Relaxed point defects in TeS11Mg12 (Pmmm)

Each is one defect in a periodic cell, named by the atoms that it adds and removes. Nearby atoms may have rearranged, and its site needn't be the most stable one. Unless it was free, the lattice is the bulk crystal's, which may come from another functional.

One interstitial H atom (HMg36S33Te3, charge -1), relaxed in r2SCAN:
73
Lattice="0 0 10.5515 11.1848 0 0 0 11.1965 0" pbc="T T T"
Te 3.776 0.068 -0.001
S 3.763 3.779 0.015
S 11.148 3.779 0.014
Mg 1.862 5.583 0.004
S 0.006 7.402 0
S 3.72 7.402 0
Mg 5.846 2.268 0.4
Mg 9.064 2.27 0.401
H 7.451 2.63 1.495
S 5.602 5.53 2.587
S 9.308 5.529 2.587
S 1.863 5.581 2.621
S 1.864 1.901 2.702
Mg 0.027 3.698 2.703
Mg 3.7 3.698 2.703
Mg 3.728 7.427 2.652
Mg 7.455 7.431 2.655
Mg 11.181 7.428 2.652
S 5.588 9.23 2.686
S 9.322 9.231 2.686
S 1.864 9.258 2.672
Mg 7.453 0.013 2.787
Mg 7.455 3.761 2.823
Mg 0.045 11.132 2.792
Mg 3.679 11.131 2.793
S 5.42 1.75 2.866
S 9.489 1.754 2.863
Mg 5.56 5.597 5.25
Mg 9.348 5.597 5.249
S 0.016 7.413 5.234
S 3.709 7.415 5.234
S 7.454 7.397 5.242
Mg 1.863 1.895 5.276
Mg 5.539 1.854 5.317
Mg 9.37 1.854 5.316
S 0.019 3.768 5.277
S 3.706 3.768 5.277
S 7.454 3.76 5.25
Mg 1.862 5.575 5.291
Mg 1.862 9.253 5.282
Mg 5.591 9.255 5.269
Mg 9.319 9.256 5.269
S 0.047 11.119 5.302
S 3.678 11.117 5.304
S 7.455 11.124 5.267
Mg 7.455 3.684 7.697
Mg 7.455 0.027 7.758
Mg 11.164 -0.001 7.784
S 1.863 1.911 7.845
S 5.578 1.874 7.774
S 9.33 1.873 7.773
S 5.525 5.649 7.824
S 9.385 5.651 7.823
Mg 0.011 7.447 7.848
Mg 3.712 7.446 7.848
Mg 7.455 7.436 7.846
S 5.595 9.266 7.846
S 9.313 9.268 7.846
Mg 3.744 11.193 7.785
Mg 3.756 3.71 7.881
Mg 11.153 3.71 7.88
S 1.863 5.568 7.94
S 1.862 9.25 7.877
S 7.457 4.008 10.043
Te 7.463 0.017 10.541
Te 11.132 0.065 10.549
Mg 1.862 2.086 10.535
Mg 5.589 5.624 10.454
Mg 9.323 5.624 10.453
S 7.455 7.439 10.534
Mg 5.573 9.126 10.546
Mg 9.34 9.125 10.547
Mg 1.863 9.182 10.534

One interstitial H atom (HMg72S66Te6, charge +1), loosely relaxed in r2SCAN:
145
Lattice="-11.1848 0 -10.5515 -11.1848 0 10.5515 0 11.1965 -10.5515" pbc="T T T"
S -11.178 7.431 -15.832
Mg -13.052 9.269 -15.827
Mg -9.321 9.274 -15.829
Mg -11.187 3.753 -13.246
S -13.046 5.6 -13.187
S -9.32 5.597 -13.182
Mg -14.909 7.448 -13.246
Mg -11.183 7.458 -13.237
Mg -7.457 7.458 -13.237
S -16.781 9.278 -13.245
S -13.053 9.283 -13.25
S -9.32 9.283 -13.25
S -5.588 9.283 -13.25
Mg -13.08 2.177 -10.552
Mg -9.321 2.202 -10.552
S -14.926 3.82 -10.552
S -11.194 3.822 -10.552
S -7.447 3.822 -10.552
Mg -13.045 5.616 -10.552
Mg -9.32 5.633 -10.552
Mg -5.596 5.615 -10.552
S -14.9 7.377 -10.552
S -11.186 7.404 -10.552
S -7.454 7.405 -10.552
Mg -16.745 9.021 -10.553
Mg -13.06 9.107 -10.553
Mg -9.32 9.112 -10.553
Mg -5.58 9.108 -10.553
S -13.044 1.919 -7.86
S -9.321 1.896 -7.907
Mg -14.917 3.749 -7.859
Mg -11.187 3.753 -7.858
Mg -7.454 3.753 -7.858
S -16.779 5.596 -7.917
S -13.046 5.6 -7.918
S -9.32 5.597 -7.923
S -5.594 5.6 -7.917
Mg -18.638 7.444 -7.858
Mg -14.909 7.448 -7.859
Mg -3.732 7.448 -7.859
Mg -11.183 7.458 -7.868
Mg -7.457 7.458 -7.868
S -20.505 9.301 -7.907
S -16.781 9.278 -7.86
S -13.053 9.283 -7.855
S -9.32 9.283 -7.855
S -5.588 9.283 -7.855
S -1.86 9.278 -7.86
Mg -11.21 0 -7.739
S -14.912 0 -5.277
S -11.177 0 -5.271
S -7.464 0 -5.272
Mg -16.774 1.927 -5.278
Mg -13.052 1.927 -5.275
Mg -9.321 1.922 -5.278
Mg -5.589 1.926 -5.275
S -18.647 3.764 -5.273
S -14.913 3.77 -5.277
S -11.178 3.765 -5.28
S -7.462 3.764 -5.28
S -3.728 3.771 -5.276
Mg -20.505 5.598 -5.277
Mg -16.779 5.598 -5.276
Mg -13.046 5.598 -5.277
Mg -9.32 5.598 -5.277
Mg -5.595 5.598 -5.276
Mg -1.861 5.598 -5.276
S -18.647 7.432 -5.281
S -14.913 7.426 -5.277
S -11.179 7.431 -5.273
S -7.462 7.432 -5.273
S -3.728 7.426 -5.277
Mg -16.774 9.27 -5.275
Mg -13.052 9.269 -5.278
Mg -9.321 9.274 -5.276
Mg -5.589 9.27 -5.278
Mg -18.616 0 -2.815
Mg -14.9 0 -2.788
Mg -11.18 0 -2.778
Mg -7.46 0 -2.779
Mg -3.741 0 -2.788
S -16.781 1.918 -2.694
S -13.053 1.913 -2.698
S -9.32 1.913 -2.698
S -5.588 1.913 -2.698
S -1.86 1.919 -2.694
Mg -14.909 3.749 -2.694
Mg -11.183 3.738 -2.685
Mg -7.457 3.738 -2.686
Mg -3.732 3.749 -2.694
Mg -18.638 3.753 -2.695
Mg -14.917 7.448 -2.694
Mg -11.187 7.444 -2.695
Mg -7.454 7.444 -2.695
S -13.045 9.278 -2.694
S -20.506 1.896 -2.646
S -16.779 5.6 -2.636
S -13.046 5.596 -2.635
S -9.32 5.599 -2.63
S -5.594 5.596 -2.636
S -9.321 9.3 -2.646
H -20.509 0 -0.002
Te -18.554 0 -0.001
Te -14.981 0 -0.002
Te -11.206 0 -0.002
Te -7.434 0.001 -0.001
Te -3.658 0 0
Te -0.089 0 -0.001
Mg -13.06 2.089 -0.001
Mg -9.321 2.085 -0.001
Mg -5.58 2.089 -0.001
Mg -16.746 2.176 -0.001
S -14.9 3.819 -0.001
S -11.186 3.793 -0.001
S -7.454 3.792 -0.001
Mg -13.045 5.581 -0.001
Mg -9.32 5.563 -0.001
Mg -5.596 5.581 -0.001
S -14.926 7.377 -0.001
S -11.193 7.374 -0.001
S -7.447 7.374 -0.001
Mg -13.08 9.019 -0.001
Mg -9.321 8.995 -0.001
S -13.046 5.596 2.634
S -9.32 5.599 2.629
S -16.781 1.918 2.692
S -13.053 1.913 2.696
S -9.32 1.913 2.696
S -5.588 1.913 2.696
Mg -14.909 3.749 2.693
Mg -11.183 3.738 2.684
Mg -7.457 3.738 2.684
Mg -11.187 7.444 2.693
Mg -18.616 0 2.812
Mg -14.9 0 2.786
Mg -11.18 0 2.776
Mg -7.46 0 2.777
Mg -3.741 0 2.786
S -14.913 0 5.275
S -11.177 0 5.269
S -7.464 0 5.269
Mg -13.052 1.927 5.273
Mg -9.321 1.922 5.276
S -11.179 3.765 5.279
Mg -11.21 0 7.736
